Relaxed surfaces of Al2Mo3O12 (Pbcn)

Miller indices refer to the conventional cell with roughly a = 12.6 Å, b = 9.0 Å, c = 9.1 Å. A slab's termination, or an adsorbate's site, needn't be the most stable one. Unless it was free, the lattice is the bulk crystal's, which may come from another functional.

A (100) slab (8 Al, 12 Mo and 48 O atoms), relaxed in r2SCAN:
68
Lattice="9.0462 0 0 0 9.1312 0 0 0 26.9658" pbc="T T F"
O 2.977 0.3 7.212
O 6.069 4.865 7.212
O 3.339 2.926 8.275
O 5.707 7.492 8.275
O 5.467 0.911 8.498
Mo 3.688 1.171 8.467
O 3.58 5.477 8.498
Mo 5.358 5.737 8.467
O 0.884 3.096 9.024
Al 2.374 4.25 9.044
O 8.163 7.662 9.024
Al 6.672 8.815 9.044
O 7.919 1.046 9.182
O 1.127 5.611 9.182
O 2.996 0.641 10.025
O 6.05 5.207 10.025
Mo 8.842 2.228 10.108
Mo 0.204 6.794 10.108
O 2.773 4.049 10.806
O 6.274 8.614 10.806
O 7.76 3.351 10.917
O 1.287 7.916 10.917
O 0.769 1.399 11.321
O 8.277 5.965 11.321
Al 2.256 0.237 11.663
Al 6.79 4.803 11.663
O 5.321 3.652 12.078
O 3.726 8.218 12.078
Mo 3.584 3.439 12.263
Mo 5.462 8.005 12.263
O 3.196 1.733 12.452
O 5.85 6.298 12.452
O 7.537 4.374 13.332
O 1.509 8.94 13.332
O 3.014 4.374 13.634
O 6.032 8.94 13.634
O 7.72 1.733 14.514
O 1.327 6.298 14.514
Mo 8.107 3.439 14.703
Mo 0.939 8.005 14.703
O 0.798 3.652 14.887
O 8.249 8.218 14.887
Al 6.779 0.237 15.302
Al 2.267 4.803 15.302
O 5.293 1.399 15.644
O 3.754 5.965 15.644
O 3.237 3.351 16.048
O 5.81 7.916 16.048
O 7.296 4.049 16.159
O 1.75 8.614 16.159
O 7.519 0.641 16.941
Mo 4.319 2.228 16.858
O 1.527 5.207 16.941
Mo 4.727 6.794 16.858
O 3.396 1.046 17.783
O 5.65 5.611 17.783
O 5.407 3.096 17.942
Al 6.897 4.25 17.922
O 3.639 7.662 17.942
Al 2.149 8.815 17.922
O 0.943 0.911 18.468
Mo 8.212 1.171 18.499
O 8.103 5.477 18.468
Mo 0.835 5.737 18.499
O 7.862 2.926 18.691
O 1.184 7.492 18.691
O 7.5 0.3 19.754
O 1.546 4.865 19.754
